Relaxed structures: Cr(110) on C-ended MoC(0001) (tungsten carbide structure)

The metal film is strained to fit the substrate, and the learned potential PET-MAD placed it. DFT then relaxed the substrate's upper half and the film's two nearest planes, with the rest of the film rigid.

The substrate's slab alone (30 C and 30 Mo atoms), relaxed in r2SCAN+rVV10:
60
Lattice="0 5.0333 0 -14.5298 0 0 0 0 25.2854" pbc="T T F"
Mo -11.624 0 5.5
Mo -8.718 0 5.5
Mo -5.812 0 5.5
Mo -2.906 0 5.5
Mo 0 0 5.5
Mo -13.077 2.517 5.5
Mo -10.171 2.517 5.5
Mo -7.265 2.517 5.5
Mo -4.359 2.517 5.5
Mo -1.453 2.517 5.5
C -11.624 1.678 6.826
C -8.718 1.678 6.826
C -5.812 1.678 6.826
C -2.906 1.678 6.826
C 0 1.678 6.826
C -13.077 4.194 6.826
C -10.171 4.194 6.826
C -7.265 4.194 6.826
C -4.359 4.194 6.826
C -1.453 4.194 6.826
Mo -11.624 0 8.279
Mo -8.718 0 8.279
Mo -5.812 0 8.279
Mo -2.906 0 8.279
Mo 0 0 8.279
Mo -13.077 2.517 8.279
Mo -10.171 2.517 8.279
Mo -7.265 2.517 8.279
Mo -4.359 2.517 8.279
Mo -1.453 2.517 8.279
C -11.623 1.679 9.635
C -8.717 1.679 9.635
C -5.811 1.679 9.635
C -2.905 1.679 9.635
C 0.001 1.679 9.635
C -13.076 4.195 9.635
C -10.17 4.195 9.635
C -7.264 4.195 9.635
C -4.358 4.195 9.635
C -1.452 4.195 9.635
Mo -11.623 0 11.148
Mo -8.717 0 11.148
Mo -5.811 0 11.148
Mo -2.905 0 11.148
Mo 0.001 0 11.148
Mo -13.076 2.516 11.148
Mo -10.17 2.516 11.148
Mo -7.264 2.516 11.148
Mo -4.358 2.516 11.148
Mo -1.452 2.516 11.148
C -11.623 1.674 12.229
C -8.717 1.674 12.229
C -5.811 1.674 12.229
C -2.905 1.674 12.229
C 0.001 1.674 12.229
C -13.076 4.19 12.229
C -10.17 4.19 12.229
C -7.264 4.19 12.229
C -4.358 4.19 12.229
C -1.452 4.19 12.229

The strained film alone (48 Cr atoms), relaxed in r2SCAN+rVV10:
48
Lattice="0 5.0333 0 -14.5298 0 0 0 0 25.2854" pbc="T T F"
Cr -7.505 0.206 14.436
Cr -0.24 0.206 14.436
Cr -9.927 1.045 14.436
Cr -2.662 1.045 14.436
Cr -12.348 1.884 14.436
Cr -5.083 1.884 14.436
Cr -7.505 2.723 14.436
Cr -0.24 2.723 14.436
Cr -9.927 3.562 14.436
Cr -2.662 3.562 14.436
Cr -12.348 4.401 14.436
Cr -5.083 4.401 14.436
Cr -11.137 0.206 16.526
Cr -3.873 0.206 16.526
Cr -13.559 1.045 16.526
Cr -6.294 1.045 16.526
Cr -8.716 1.884 16.526
Cr -1.451 1.884 16.526
Cr -11.137 2.723 16.526
Cr -3.873 2.723 16.526
Cr -13.559 3.562 16.526
Cr -6.294 3.562 16.526
Cr -8.716 4.401 16.526
Cr -1.451 4.401 16.526
Cr -7.505 0.206 18.619
Cr -0.24 0.206 18.619
Cr -9.927 1.045 18.619
Cr -2.662 1.045 18.619
Cr -12.348 1.884 18.619
Cr -5.083 1.884 18.619
Cr -7.505 2.723 18.619
Cr -0.24 2.723 18.619
Cr -9.927 3.562 18.619
Cr -2.662 3.562 18.619
Cr -12.348 4.401 18.619
Cr -5.083 4.401 18.619
Cr -11.137 0.206 20.702
Cr -3.873 0.206 20.702
Cr -13.559 1.045 20.702
Cr -6.294 1.045 20.702
Cr -8.716 1.884 20.702
Cr -1.451 1.884 20.702
Cr -11.137 2.723 20.702
Cr -3.873 2.723 20.702
Cr -13.559 3.562 20.702
Cr -6.294 3.562 20.702
Cr -8.716 4.401 20.702
Cr -1.451 4.401 20.702
